Relaxed structures: I4/mmm Ba2ZnN2(001) on Fd-3m Si(110)

6 cells of Ba2ZnN2(001) on 5 of Si(110), with [2-10] along [1-11]; the film is strained by +3.6% and −2.4% in the plane and +0.0% along its normal. The learned potential PET-MAD placed the film on the substrate, for up to three pairs of terminations. DFT then relaxed up to 6 Å on each side of the interface, with the rest of the substrate held and the rest of the film rigid, and the same atoms of each slab alone.

The interface (48 Ba, 10 H, 48 N, 120 Si and 24 Zn atoms), relaxed in r2SCAN+rVV10:
250
Lattice="-7.6806 5.431 0 -3.8403 -10.862 0 0 0 64" pbc="T T F"
H -3.832 -8.639 7.417
H -9.589 -6.282 7.417
H -5.749 -6.282 7.417
H -7.672 -3.208 7.417
H -3.832 -3.208 7.417
H -9.589 -0.851 7.417
H -5.749 -0.851 7.417
H -1.909 -0.851 7.417
H -7.672 2.223 7.417
H -3.832 2.223 7.417
Si -3.832 -9.507 8.634
Si -9.593 -5.411 8.633
Si -5.753 -5.411 8.633
Si -1.913 -5.411 8.633
Si -7.672 -4.076 8.634
Si -3.832 -4.076 8.634
Si -5.753 0.02 8.633
Si -1.913 0.02 8.633
Si -7.672 1.355 8.634
Si -3.832 1.355 8.634
Si -7.675 -8.139 10.533
Si -3.834 -8.139 10.533
Si -9.594 -6.785 10.532
Si -5.754 -6.785 10.532
Si -7.675 -2.708 10.533
Si -3.834 -2.708 10.533
Si -9.594 -1.354 10.532
Si -5.754 -1.354 10.532
Si -1.913 -1.354 10.532
Si -7.675 2.723 10.533
Si -3.836 -9.503 12.445
Si -9.598 -5.427 12.447
Si -5.758 -5.427 12.447
Si -1.918 -5.427 12.447
Si -7.677 -4.072 12.445
Si -3.836 -4.072 12.445
Si -5.758 0.004 12.447
Si -1.918 0.004 12.447
Si -7.677 1.359 12.445
Si -3.836 1.359 12.445
Si -3.84 -8.147 14.36
Si -5.76 -6.789 14.36
Si -7.681 -2.716 14.36
Si -3.84 -2.716 14.36
Si -9.601 -1.358 14.36
Si -5.76 -1.358 14.36
Si -1.92 -1.358 14.36
Si -7.681 2.716 14.36
Si -3.84 2.716 14.36
Si -5.76 4.073 14.36
Si -3.84 -9.504 16.28
Si -9.601 -5.431 16.28
Si -5.76 -5.431 16.28
Si -1.92 -5.431 16.28
Si -7.681 -4.073 16.28
Si -3.84 -4.073 16.28
Si -5.76 0 16.28
Si -1.92 0 16.28
Si -7.681 1.358 16.28
Si -3.84 1.358 16.28
Si -3.84 -8.147 18.2
Si -5.76 -6.789 18.2
Si -7.681 -2.716 18.2
Si -3.84 -2.716 18.2
Si -9.601 -1.358 18.2
Si -5.76 -1.358 18.2
Si -1.92 -1.358 18.2
Si -7.681 2.716 18.2
Si -3.84 2.715 18.2
Si -5.76 4.073 18.2
Si -3.84 -9.504 20.12
Si -9.601 -5.431 20.12
Si -5.76 -5.431 20.12
Si -1.92 -5.431 20.12
Si -7.681 -4.073 20.12
Si -3.84 -4.073 20.12
Si -5.76 0 20.12
Si -1.92 0 20.12
Si -7.681 1.358 20.12
Si -3.84 1.358 20.12
Si -3.84 -8.147 22.041
Si -5.76 -6.789 22.041
Si -7.681 -2.716 22.041
Si -3.84 -2.716 22.041
Si -9.601 -1.358 22.041
Si -5.76 -1.358 22.041
Si -1.92 -1.358 22.041
Si -7.681 2.716 22.041
Si -3.84 2.715 22.041
Si -5.76 4.073 22.041
Si -3.84 -9.504 23.961
Si -9.601 -5.431 23.961
Si -5.76 -5.431 23.961
Si -1.92 -5.431 23.961
Si -7.681 -4.073 23.961
Si -3.84 -4.073 23.961
Si -5.76 0 23.961
Si -1.92 0 23.961
Si -7.681 1.358 23.961
Si -3.84 1.358 23.961
Si -7.691 -8.131 25.866
Si -3.848 -8.131 25.863
Si -9.611 -6.769 25.907
Si -5.769 -6.769 25.911
Si -7.689 -2.705 25.869
Si -3.846 -2.704 25.868
Si -9.608 -1.34 25.908
Si -5.769 -1.345 25.91
Si -1.923 -1.344 25.906
Si -7.686 2.72 25.883
Si -3.852 -9.49 27.79
Si -7.692 -4.067 27.795
Si -3.852 -4.073 27.791
Si -1.927 -0.002 27.849
Si -7.697 1.33 27.807
Si -3.859 1.333 27.769
Si -1.946 -5.46 27.873
Si -9.615 -5.427 27.851
Si -5.775 -5.436 27.866
Si -5.773 -0.037 27.882
Si -7.683 -7.723 29.196
Si -3.849 -2.266 29.232
Si -3.855 -7.704 29.265
Si -7.688 -2.279 29.267
Si -7.684 3.13 29.261
Si -9.589 -6.616 29.922
Si -1.915 -1.153 29.941
Si -5.801 -6.603 29.957
Si -9.61 -1.175 29.982
Si -5.765 -1.178 29.997
Ba -7.395 -4.085 32.646
Ba -7.796 0.292 32.731
Ba -3.993 2.175 32.715
Ba -7.447 5.114 32.813
Ba -3.974 -6.846 32.883
Ba -3.578 -2.082 32.88
N -5.308 -9.051 33.589
N -8.68 -6.172 33.597
N -4.893 -4.306 33.61
N -0.993 -2.549 33.577
N -9.029 -1.892 33.581
N -5.239 0.031 33.656
Zn -9.461 -2.451 35.228
Zn -1.868 1.227 35.237
Zn -8.05 -6.199 35.269
Zn -4.248 -4.362 35.278
Zn -5.691 -0.586 35.274
Zn -8.053 2.834 35.254
N -9.703 -2.668 37.027
N -2.033 0.963 37.039
N -7.708 2.814 37.044
Ba -4.968 -7.079 37.082
N -7.694 -6.241 37.057
Ba -10.72 -5.258 37.072
N -3.861 -4.427 37.053
Ba -6.873 -3.452 37.069
Ba -3.025 -1.634 37.089
N -5.888 -0.86 37.062
Ba -8.811 0.159 37.071
Ba -4.966 1.985 37.062
Ba -7.825 -6.18 39.592
Ba -3.985 -4.37 39.592
Ba -9.745 -2.559 39.592
Ba -5.905 -0.749 39.592
Ba -2.065 1.061 39.592
Ba -7.825 2.872 39.592
N -4.946 -7.086 39.775
N -10.706 -5.276 39.775
N -6.866 -3.465 39.775
N -3.026 -1.655 39.775
N -8.786 0.155 39.775
N -4.946 1.966 39.775
Zn -4.946 -7.085 41.6
Zn -10.706 -5.275 41.6
Zn -6.866 -3.464 41.6
Zn -3.025 -1.654 41.6
Zn -8.786 0.156 41.6
Zn -4.946 1.967 41.6
N -4.945 -7.086 43.426
N -10.706 -5.275 43.426
N -6.866 -3.465 43.426
N -3.025 -1.655 43.426
N -8.786 0.156 43.426
N -4.945 1.966 43.426
Ba -7.825 -6.18 43.607
Ba -3.985 -4.369 43.607
Ba -9.745 -2.559 43.607
Ba -5.905 -0.749 43.607
Ba -2.065 1.062 43.607
Ba -7.825 2.872 43.607
Ba -4.945 -7.085 46.051
Ba -10.706 -5.275 46.051
Ba -6.865 -3.464 46.051
Ba -3.025 -1.654 46.051
Ba -8.786 0.156 46.051
Ba -4.945 1.967 46.051
N -7.826 -6.181 46.233
N -3.986 -4.37 46.233
N -9.746 -2.56 46.233
N -5.906 -0.75 46.233
N -2.066 1.061 46.233
N -7.826 2.871 46.233
Zn -7.826 -6.18 48.059
Zn -3.986 -4.37 48.059
Zn -9.746 -2.559 48.059
Zn -5.906 -0.749 48.059
Zn -2.066 1.061 48.059
Zn -7.826 2.872 48.059
N -7.826 -6.181 49.884
N -3.985 -4.37 49.884
N -9.746 -2.56 49.884
N -5.905 -0.75 49.884
N -2.065 1.061 49.884
N -7.826 2.871 49.884
Ba -4.945 -7.085 50.066
Ba -10.706 -5.275 50.066
Ba -6.865 -3.464 50.066
Ba -3.025 -1.654 50.066
Ba -8.785 0.156 50.066
Ba -4.945 1.967 50.066
Ba -7.826 -6.182 52.489
Ba -3.986 -4.371 52.489
Ba -9.746 -2.561 52.489
Ba -5.906 -0.751 52.489
Ba -2.066 1.06 52.489
Ba -7.826 2.87 52.489
N -4.951 -7.083 52.631
N -10.712 -5.272 52.631
N -6.871 -3.462 52.631
N -3.031 -1.652 52.631
N -8.792 0.159 52.631
N -4.951 1.969 52.631
Zn -4.939 -7.092 54.448
Zn -10.7 -5.281 54.448
Zn -6.86 -3.471 54.448
Zn -3.019 -1.661 54.448
Zn -8.78 0.15 54.448
Zn -4.939 1.96 54.448
N -4.927 -7.103 56.254
N -10.688 -5.292 56.254
N -6.847 -3.482 56.254
N -3.007 -1.672 56.254
N -8.768 0.139 56.254
N -4.927 1.949 56.254
Ba -7.807 -6.19 56.633
Ba -3.967 -4.38 56.633
Ba -9.727 -2.57 56.633
Ba -5.887 -0.759 56.633
Ba -2.046 1.051 56.633
Ba -7.807 2.861 56.633

The strained slab of I4/mmm Ba2ZnN2(001) alone (48 Ba, 48 N and 24 Zn atoms), relaxed in r2SCAN+rVV10:
120
Lattice="-7.6806 5.431 0 -3.8403 -10.862 0 0 0 38.4" pbc="T T F"
Ba -4.081 -6.966 7.336
Ba -7.922 0.275 7.337
Ba -4.08 2.085 7.336
Ba -7.338 -3.949 7.369
Ba -3.498 -2.139 7.367
Ba -7.338 5.102 7.368
N -5.373 -9.196 7.912
N -8.6 -6.174 7.925
N -4.76 -4.364 7.925
N -0.92 -2.553 7.926
N -9.214 -1.954 7.912
N -5.373 -0.144 7.911
Zn -9.531 -2.433 9.637
Zn -5.691 -0.622 9.637
Zn -1.851 1.188 9.637
Zn -8.071 -6.217 9.662
Zn -4.231 -4.407 9.662
Zn -8.072 2.835 9.662
N -7.749 -6.234 11.444
N -3.91 -4.424 11.444
N -9.703 -2.637 11.432
N -5.865 -0.826 11.432
N -2.023 0.984 11.432
N -7.75 2.818 11.444
Ba -5 -7.084 11.555
Ba -10.723 -5.259 11.562
Ba -6.882 -3.449 11.562
Ba -3.041 -1.639 11.562
Ba -8.839 0.157 11.555
Ba -5 1.968 11.555
Ba -7.846 -6.179 14.018
Ba -4.006 -4.369 14.018
Ba -9.766 -2.559 14.018
Ba -5.926 -0.748 14.018
Ba -2.086 1.062 14.018
Ba -7.846 2.872 14.018
N -4.967 -7.085 14.2
N -10.727 -5.275 14.2
N -6.887 -3.465 14.2
N -3.046 -1.654 14.2
N -8.807 0.156 14.2
N -4.967 1.966 14.2
Zn -4.966 -7.084 16.026
Zn -10.727 -5.274 16.026
Zn -6.886 -3.464 16.026
Zn -3.046 -1.653 16.026
Zn -8.807 0.157 16.026
Zn -4.966 1.967 16.026
N -4.966 -7.085 17.852
N -10.726 -5.275 17.852
N -6.886 -3.464 17.852
N -3.046 -1.654 17.852
N -8.806 0.156 17.852
N -4.966 1.967 17.852
Ba -7.846 -6.179 18.033
Ba -4.005 -4.369 18.033
Ba -9.766 -2.558 18.033
Ba -5.926 -0.748 18.033
Ba -2.085 1.062 18.033
Ba -7.846 2.873 18.033
Ba -4.966 -7.084 20.476
Ba -10.726 -5.274 20.476
Ba -6.886 -3.464 20.476
Ba -3.046 -1.653 20.476
Ba -8.806 0.157 20.476
Ba -4.966 1.967 20.476
N -7.847 -6.18 20.659
N -4.006 -4.37 20.659
N -9.767 -2.559 20.659
N -5.927 -0.749 20.659
N -2.086 1.061 20.659
N -7.847 2.872 20.659
Zn -7.846 -6.179 22.484
Zn -4.006 -4.369 22.484
Zn -9.767 -2.559 22.484
Zn -5.926 -0.748 22.484
Zn -2.086 1.062 22.484
Zn -7.846 2.872 22.484
N -7.846 -6.18 24.31
N -4.006 -4.369 24.31
N -9.766 -2.559 24.31
N -5.926 -0.749 24.31
N -2.086 1.062 24.31
N -7.846 2.872 24.31
Ba -4.966 -7.084 24.491
Ba -10.726 -5.274 24.491
Ba -6.886 -3.463 24.491
Ba -3.046 -1.653 24.491
Ba -8.806 0.157 24.491
Ba -4.966 1.968 24.491
Ba -7.847 -6.181 26.915
Ba -4.006 -4.37 26.915
Ba -9.767 -2.56 26.915
Ba -5.927 -0.75 26.915
Ba -2.086 1.06 26.915
Ba -7.847 2.871 26.915
N -4.972 -7.082 27.056
N -10.732 -5.272 27.056
N -6.892 -3.461 27.056
N -3.052 -1.651 27.056
N -8.812 0.159 27.056
N -4.972 1.97 27.056
Zn -4.96 -7.091 28.873
Zn -10.72 -5.281 28.873
Zn -6.88 -3.47 28.873
Zn -3.04 -1.66 28.873
Zn -8.8 0.15 28.873
Zn -4.96 1.961 28.873
N -4.948 -7.102 30.679
N -10.708 -5.292 30.679
N -6.868 -3.481 30.679
N -3.028 -1.671 30.679
N -8.788 0.139 30.679
N -4.948 1.95 30.679
Ba -7.827 -6.19 31.059
Ba -3.987 -4.379 31.059
Ba -9.748 -2.569 31.059
Ba -5.907 -0.759 31.059
Ba -2.067 1.052 31.059
Ba -7.827 2.862 31.059
